Relaxed structures: Pm-3m FeRh(110) on Fm-3m Cu(110)

2 cells of FeRh(110) on 3 of Cu(110), with [1-10] along [1-1-2]; the film is strained by +3.6% and +3.6% in the plane and −3.9% along its normal. The learned potential PET-MAD placed the film on the substrate, for up to three pairs of terminations. DFT then relaxed up to 6 Å on each side of the interface, with the rest of the substrate held and the rest of the film rigid, and the same atoms of each slab alone.

The interface (30 Cu, 12 Fe and 12 Rh atoms), relaxed in r2SCAN+rVV10:
54
Lattice="2.5239 3.5694 0 -5.0479 3.5694 0 0 0 38.4" pbc="T T F"
Cu -1.258 1.783 7.601
Cu -3.782 5.352 7.601
Cu -1.258 5.352 7.601
Cu -5.044 3.568 8.736
Cu -2.52 3.568 8.736
Cu 0.004 3.568 8.736
Cu -1.257 1.785 10.034
Cu -3.781 5.354 10.034
Cu -1.257 5.354 10.034
Cu -5.046 3.569 11.269
Cu -2.523 3.569 11.269
Cu 0.001 3.569 11.269
Cu -1.262 1.785 12.507
Cu 1.262 1.785 12.507
Cu -1.262 5.354 12.507
Cu -0.002 0.001 13.762
Cu -2.522 3.569 13.765
Cu -0.005 3.57 13.764
Cu -1.268 1.782 15.028
Cu 1.259 1.784 15.01
Cu -1.263 5.358 15.027
Cu -2.519 3.573 16.271
Cu -0.014 3.567 16.265
Cu 2.518 3.567 16.258
Cu 1.25 1.782 17.511
Cu -1.291 1.779 17.586
Cu -1.243 5.362 17.582
Cu 0.006 3.498 18.723
Cu -2.549 3.66 18.741
Cu -2.533 7.124 18.711
Fe -3.818 5.289 20.364
Rh -1.288 6.033 20.645
Rh -1.254 0.902 20.699
Fe -1.27 3.455 20.756
Fe -2.527 7.032 22.584
Rh 0.061 2.574 22.676
Rh -2.612 4.366 22.658
Fe -0.023 5.26 22.675
Fe -1.275 3.472 24.664
Rh 1.269 4.364 24.702
Fe -3.798 5.255 24.716
Rh -1.296 6.146 24.705
Rh -0.011 2.581 26.744
Rh -2.535 4.366 26.744
Fe -0.011 5.258 26.744
Fe -2.535 7.043 26.744
Fe -1.273 3.474 28.771
Rh 1.251 4.366 28.771
Fe -3.797 5.258 28.771
Rh -1.273 6.151 28.771
Rh -0.011 2.581 30.799
Rh -2.535 4.366 30.799
Fe -0.011 5.258 30.799
Fe -2.535 7.043 30.799

The strained slab of Pm-3m FeRh(110) alone (12 Fe and 12 Rh atoms), relaxed in r2SCAN+rVV10:
24
Lattice="2.5239 3.5694 0 -5.0479 3.5694 0 0 0 24" pbc="T T F"
Fe -1.27 3.515 6.844
Fe -3.794 5.3 6.844
Rh 1.255 4.409 6.98
Rh -1.269 6.194 6.98
Rh -0.013 2.616 8.923
Rh -2.537 4.401 8.923
Fe -0.014 5.292 8.889
Fe -2.538 7.077 8.889
Fe -1.276 3.508 10.964
Rh 1.248 4.4 10.97
Fe -3.8 5.293 10.964
Rh -1.276 6.185 10.97
Rh -0.014 2.616 13.014
Rh -2.537 4.401 13.014
Fe -0.013 5.293 13.014
Fe -2.537 7.078 13.014
Fe -1.275 3.508 15.041
Rh 1.249 4.401 15.041
Fe -3.799 5.293 15.041
Rh -1.275 6.185 15.041
Rh -0.014 2.616 17.068
Rh -2.537 4.401 17.068
Fe -0.013 5.293 17.068
Fe -2.537 7.078 17.068
